Relaxed structures from a DFT study of Al(CH2CHCH2)(C2H5)2 adsorbed on Al/Ni-terminated NiAl(110)

They can include metastable forms and reference structures, such as a clean host or a free molecule. Learned potentials proposed many of the starting structures, and made any amorphous part.

A slab (Al33C7H15Ni32), relaxed in rev-vdW-DF2 with the first 32 atoms held:
87
Lattice="9.9787 0 0 -3.3262 9.408 0 0 0 25" pbc="T T F"
Ni 0 0 6
Al 2.495 0 6
Ni 4.989 0 6
Al 7.484 0 6
Al -0.832 2.352 6
Ni 1.663 2.352 6
Al 4.158 2.352 6
Ni 6.652 2.352 6
Ni -1.663 4.704 6
Al 0.832 4.704 6
Ni 3.326 4.704 6
Al 5.821 4.704 6
Al -2.495 7.056 6
Ni 0 7.056 6
Al 2.495 7.056 6
Ni 4.989 7.056 6
Al 0.832 1.176 8.037
Ni 3.326 1.176 8.037
Al 5.821 1.176 8.037
Ni 8.316 1.176 8.037
Ni 0 3.528 8.037
Al 2.495 3.528 8.037
Ni 4.989 3.528 8.037
Al 7.484 3.528 8.037
Al -0.832 5.88 8.037
Ni 1.663 5.88 8.037
Al 4.158 5.88 8.037
Ni 6.653 5.88 8.037
Ni -1.663 8.232 8.037
Al 0.832 8.232 8.037
Ni 3.326 8.232 8.037
Al 5.821 8.232 8.037
Ni -0.003 0.02 10.036
Al 7.487 0.003 10.04
Al 4.163 2.344 10.04
Ni 6.668 2.348 10.033
Ni 1.648 2.361 10.046
Ni -1.658 4.688 10.04
Al 5.812 4.706 10.034
Ni 0.016 7.041 10.05
Ni 4.983 7.065 10.021
Al 7.475 7.063 10.034
Al -0.824 9.406 10.037
Ni 1.674 9.401 10.03
Al -0.809 2.386 10.099
Ni 3.294 4.71 10.064
Al 2.479 7.033 10.104
Al 0.82 4.696 10.153
Ni 3.335 1.161 11.98
Ni 8.32 1.182 11.992
Ni 4.987 3.523 11.961
Ni 6.641 5.885 11.964
Ni -1.657 8.236 11.957
Ni 3.364 8.27 11.965
Al 0.86 1.149 12.124
Al 2.543 3.48 12.085
Al 7.432 3.534 12.125
Al -0.909 5.912 12.054
Al 4.206 5.887 12.098
Al 0.834 8.245 12.123
Al 5.825 1.178 12.164
Ni 1.68 5.87 12.245
Al 5.83 8.237 12.158
Ni -0.046 3.523 12.334
Al 9.019 2.049 14.215
C 1.464 4.917 14.194
C 0.174 4.198 14.304
C 1.59 6.323 14.272
H 2.36 4.324 14.432
H -0.642 4.881 14.592
H 2.544 6.753 14.582
H 0.713 6.902 14.584
H -2.884 9.307 14.767
H 5.902 1.309 14.898
H 6.989 3.604 14.925
H 2.289 1.664 14.957
H 0.289 3.475 15.14
C 0.273 0.853 15.296
C 7.511 2.731 15.36
C 1.622 1.392 15.795
C 6.487 1.666 15.765
H 9.615 0.591 16.164
H 6.968 0.777 16.206
H 8.02 3.114 16.267
H 2.165 0.645 16.398
H 1.507 2.286 16.43
H 5.756 2.044 16.499

A slab (Al33C7H15Ni32), relaxed in rev-vdW-DF2 with the first 32 atoms held:
87
Lattice="9.9787 0 0 -3.3262 9.408 0 0 0 25" pbc="T T F"
Ni 0 0 6
Al 2.495 0 6
Ni 4.989 0 6
Al 7.484 0 6
Al -0.832 2.352 6
Ni 1.663 2.352 6
Al 4.158 2.352 6
Ni 6.652 2.352 6
Ni -1.663 4.704 6
Al 0.832 4.704 6
Ni 3.326 4.704 6
Al 5.821 4.704 6
Al -2.495 7.056 6
Ni 0 7.056 6
Al 2.495 7.056 6
Ni 4.989 7.056 6
Al 0.832 1.176 8.037
Ni 3.326 1.176 8.037
Al 5.821 1.176 8.037
Ni 8.316 1.176 8.037
Ni 0 3.528 8.037
Al 2.495 3.528 8.037
Ni 4.989 3.528 8.037
Al 7.484 3.528 8.037
Al -0.832 5.88 8.037
Ni 1.663 5.88 8.037
Al 4.158 5.88 8.037
Ni 6.653 5.88 8.037
Ni -1.663 8.232 8.037
Al 0.832 8.232 8.037
Ni 3.326 8.232 8.037
Al 5.821 8.232 8.037
Ni 4.994 0.024 10.013
Ni 6.656 2.348 10.03
Al 9.147 2.34 10.041
Al 4.165 2.376 10.024
Al 0.831 4.712 10.041
Ni 3.318 4.72 10.028
Al 5.808 4.692 10.034
Ni 8.307 4.683 10.021
Ni 4.982 7.035 10.012
Al 2.487 7.069 10.043
Al 4.164 9.401 10.044
Ni 1.652 2.343 10.076
Al -2.493 7.069 10.09
Ni -0.023 7.07 10.07
Al -0.84 9.397 10.121
Ni 0.047 0.019 10.152
Ni 3.397 1.271 11.932
Ni 6.595 5.816 11.947
Ni 8.298 1.178 11.953
Ni -0.034 3.523 11.982
Ni 4.982 3.538 11.983
Ni 1.661 5.913 11.96
Ni 3.311 8.236 11.979
Al 2.487 3.568 12.136
Al -0.842 5.828 12.09
Al 5.764 8.202 12.081
Al 0.85 8.269 12.097
Al 5.829 1.185 12.175
Al 7.471 3.527 12.161
Al 4.139 5.887 12.183
Ni -1.674 8.171 12.208
Al 0.847 1.209 12.307
C -1.19 7.853 14.215
C -2.292 8.739 14.2
Al 0.04 2.945 14.333
C 1.147 0.797 14.421
H 6.703 8.304 14.423
H -1.376 6.816 14.513
H -0.222 8.24 14.549
H 2.187 1.094 14.624
H 1.36 5.857 14.641
H 7.667 0.766 14.787
H 2.539 3.62 14.895
H 7.555 3.339 15.017
H 0.525 1.048 15.304
C 1.545 3.796 15.352
C 8.372 2.736 15.459
C 1.344 5.295 15.595
C 7.856 1.315 15.727
H 0.376 5.505 16.082
H 2.131 5.733 16.233
H 8.58 0.718 16.307
H 6.913 1.311 16.298
H 1.57 3.259 16.321
H 8.602 3.235 16.421

A slab (Al33C7H15Ni32), relaxed in rev-vdW-DF2 with the first 32 atoms held:
87
Lattice="9.9787 0 0 -3.3262 9.408 0 0 0 25" pbc="T T F"
Ni 0 0 6
Al 2.495 0 6
Ni 4.989 0 6
Al 7.484 0 6
Al -0.832 2.352 6
Ni 1.663 2.352 6
Al 4.158 2.352 6
Ni 6.652 2.352 6
Ni -1.663 4.704 6
Al 0.832 4.704 6
Ni 3.326 4.704 6
Al 5.821 4.704 6
Al -2.495 7.056 6
Ni 0 7.056 6
Al 2.495 7.056 6
Ni 4.989 7.056 6
Al 0.832 1.176 8.037
Ni 3.326 1.176 8.037
Al 5.821 1.176 8.037
Ni 8.316 1.176 8.037
Ni 0 3.528 8.037
Al 2.495 3.528 8.037
Ni 4.989 3.528 8.037
Al 7.484 3.528 8.037
Al -0.832 5.88 8.037
Ni 1.663 5.88 8.037
Al 4.158 5.88 8.037
Ni 6.653 5.88 8.037
Ni -1.663 8.232 8.037
Al 0.832 8.232 8.037
Ni 3.326 8.232 8.037
Al 5.821 8.232 8.037
Ni 5.003 0.002 10.012
Al 7.485 0.01 10.041
Ni 1.645 2.342 10.011
Al 4.155 2.346 10.042
Al 9.133 2.344 10.034
Ni 6.644 2.36 10.031
Al 5.823 4.705 10.046
Al -2.489 7.062 10.044
Ni 4.997 7.063 10.02
Ni -3.324 9.406 10.028
Al -0.825 9.402 10.039
Ni -1.648 4.727 10.071
Al 0.85 4.719 10.109
Ni 3.32 4.714 10.062
Al 2.476 7.037 10.094
Ni -0.012 7.003 10.153
Ni -0.031 3.462 11.94
Ni 3.322 1.169 11.975
Ni 8.308 1.175 11.979
Ni 4.977 3.521 11.961
Ni 6.656 5.92 11.998
Ni -1.666 8.254 11.957
Ni 3.345 8.281 11.955
Al 2.505 3.466 12.07
Al 7.471 3.533 12.131
Al 4.198 5.898 12.101
Al 5.811 8.239 12.143
Al 0.843 8.293 12.082
Al 0.829 1.169 12.163
Al 5.815 1.192 12.173
Ni 1.703 5.876 12.234
Al -0.857 5.873 12.34
C 0.862 5.425 14.248
H 0.803 4.334 14.34
C 2.141 6.013 14.285
Al 7.217 6.234 14.356
C -0.416 6.138 14.503
H 2.989 5.376 14.557
H 2.241 7.056 14.594
H -0.251 7.205 14.713
H 7.888 3.025 14.784
H 5.053 8.638 14.883
H -2.378 8.779 14.911
H 5.649 4.298 14.984
H -0.88 5.657 15.387
C 7.078 7.938 15.399
C 6.577 4.671 15.455
C 7.522 3.492 15.717
C 5.644 8.344 15.77
H 7.039 2.686 16.295
H 8.419 3.797 16.284
H 5.097 7.518 16.256
H -2.333 7.729 16.328
H 6.271 5.116 16.422
H 5.615 9.205 16.46

A slab (Al33C7H15Ni32), relaxed in rev-vdW-DF2 with the first 32 atoms held:
87
Lattice="9.9787 0 0 -3.3262 9.408 0 0 0 25" pbc="T T F"
Ni 0 0 6
Al 2.495 0 6
Ni 4.989 0 6
Al 7.484 0 6
Al -0.832 2.352 6
Ni 1.663 2.352 6
Al 4.158 2.352 6
Ni 6.652 2.352 6
Ni -1.663 4.704 6
Al 0.832 4.704 6
Ni 3.326 4.704 6
Al 5.821 4.704 6
Al -2.495 7.056 6
Ni 0 7.056 6
Al 2.495 7.056 6
Ni 4.989 7.056 6
Al 0.832 1.176 8.037
Ni 3.326 1.176 8.037
Al 5.821 1.176 8.037
Ni 8.316 1.176 8.037
Ni 0 3.528 8.037
Al 2.495 3.528 8.037
Ni 4.989 3.528 8.037
Al 7.484 3.528 8.037
Al -0.832 5.88 8.037
Ni 1.663 5.88 8.037
Al 4.158 5.88 8.037
Ni 6.653 5.88 8.037
Ni -1.663 8.232 8.037
Al 0.832 8.232 8.037
Ni 3.326 8.232 8.037
Al 5.821 8.232 8.037
Ni 4.998 0.021 10.011
Ni 6.658 2.344 10.036
Al -0.829 2.353 10.038
Ni 1.679 2.374 10.013
Al 4.166 2.369 10.028
Al 0.823 4.718 10.045
Ni 3.317 4.707 10.026
Al 5.807 4.677 10.02
Ni 4.994 7.021 10.036
Al 2.481 7.062 10.044
Al 4.163 9.393 10.039
Ni 8.305 4.715 10.053
Al -2.486 7.075 10.131
Ni -3.307 9.401 10.06
Al -0.834 9.405 10.087
Ni -0.058 7.047 10.154
Ni 8.31 1.153 11.946
Ni 3.373 1.271 11.94
Ni -0.001 3.549 11.948
Ni 4.972 3.526 11.976
Ni 6.557 5.79 11.963
Ni 1.639 5.89 11.961
Ni 3.331 8.235 11.977
Al 0.822 1.244 12.084
Al 7.486 3.487 12.145
Al 5.807 8.208 12.108
Al 0.876 8.273 12.084
Al 5.823 1.174 12.169
Al 2.48 3.556 12.181
Al 4.114 5.88 12.17
Ni -1.632 8.335 12.207
Al -0.899 5.853 12.33
C -0.912 7.89 14.186
C -2.072 8.699 14.219
Al 7.126 5.276 14.299
H 0.039 8.414 14.373
H 1.376 0.344 14.493
H 7.411 2.58 14.495
C -0.927 6.427 14.491
H 0.092 6.014 14.567
H 6.97 8.26 14.573
H -0.159 3.396 14.791
C 7.654 3.475 15.096
H 5.341 7.059 15.109
C 5.82 6.159 15.532
H -1.352 6.258 15.506
C -0.89 3.334 15.617
H 5.004 5.41 15.593
H 6.931 3.423 15.936
H -0.728 2.365 16.12
H -0.63 4.122 16.342
C 6.363 6.448 16.939
H 7.125 7.247 16.927
H 6.834 5.558 17.388
H 5.574 6.778 17.634

A slab (Al33C7H15Ni32), relaxed in rev-vdW-DF2 with the first 32 atoms held:
87
Lattice="9.9787 0 0 -3.3262 9.408 0 0 0 25" pbc="T T F"
Ni 0 0 6
Al 2.495 0 6
Ni 4.989 0 6
Al 7.484 0 6
Al -0.832 2.352 6
Ni 1.663 2.352 6
Al 4.158 2.352 6
Ni 6.652 2.352 6
Ni -1.663 4.704 6
Al 0.832 4.704 6
Ni 3.326 4.704 6
Al 5.821 4.704 6
Al -2.495 7.056 6
Ni 0 7.056 6
Al 2.495 7.056 6
Ni 4.989 7.056 6
Al 0.832 1.176 8.037
Ni 3.326 1.176 8.037
Al 5.821 1.176 8.037
Ni 8.316 1.176 8.037
Ni 0 3.528 8.037
Al 2.495 3.528 8.037
Ni 4.989 3.528 8.037
Al 7.484 3.528 8.037
Al -0.832 5.88 8.037
Ni 1.663 5.88 8.037
Al 4.158 5.88 8.037
Ni 6.653 5.88 8.037
Ni -1.663 8.232 8.037
Al 0.832 8.232 8.037
Ni 3.326 8.232 8.037
Al 5.821 8.232 8.037
Al 2.49 0.005 10.049
Ni 4.99 0.008 10.036
Ni 9.959 -0.001 10.035
Ni 6.659 2.33 10.027
Al 4.155 2.357 10.05
Ni -1.66 4.697 10.05
Ni 3.326 4.714 10.021
Al 5.821 4.697 10.047
Al -2.49 7.057 10.046
Ni 0.013 7.06 10.018
Al 2.505 7.067 10.04
Ni 5.001 7.059 10.044
Al 4.153 9.398 10.032
Al -0.821 2.372 10.128
Ni 1.647 2.361 10.059
Al 0.815 4.684 10.105
Ni 8.247 1.085 12.006
Ni 3.316 1.18 11.977
Ni 4.995 3.532 11.979
Ni 1.704 5.94 11.95
Ni 6.659 5.869 11.965
Ni -1.665 8.238 11.974
Ni 3.336 8.247 11.978
Al 0.814 1.162 12.12
Al 2.534 3.539 12.111
Al 7.464 3.5 12.12
Al -0.835 5.914 12.097
Al 5.796 1.186 12.178
Ni 0.015 3.553 12.233
Al 4.167 5.878 12.161
Al 0.824 8.245 12.151
Al 5.838 8.212 12.21
Al 7.915 0.338 14.421
C -0.051 4.035 14.364
H 0.917 4.54 14.426
H -0.901 4.691 14.588
H 5.706 7.263 14.648
H -2.121 8.675 14.626
H 1.912 7.79 14.7
H 5.369 0.95 14.889
C -0.116 2.741 14.905
H 0.836 2.197 14.986
C 5.771 8.24 15.163
C 6.12 0.284 15.358
C 8.701 2.082 15.379
H 7.818 2.725 15.504
C -2.748 8.528 15.525
C 2.169 8.321 15.633
H 0.684 0.027 16.142
H -2.29 7.7 16.093
H 5.187 8.077 16.095
H 2.862 7.658 16.178
H 1.244 8.392 16.232
H 6.352 0.775 16.325
H 8.898 1.462 16.269
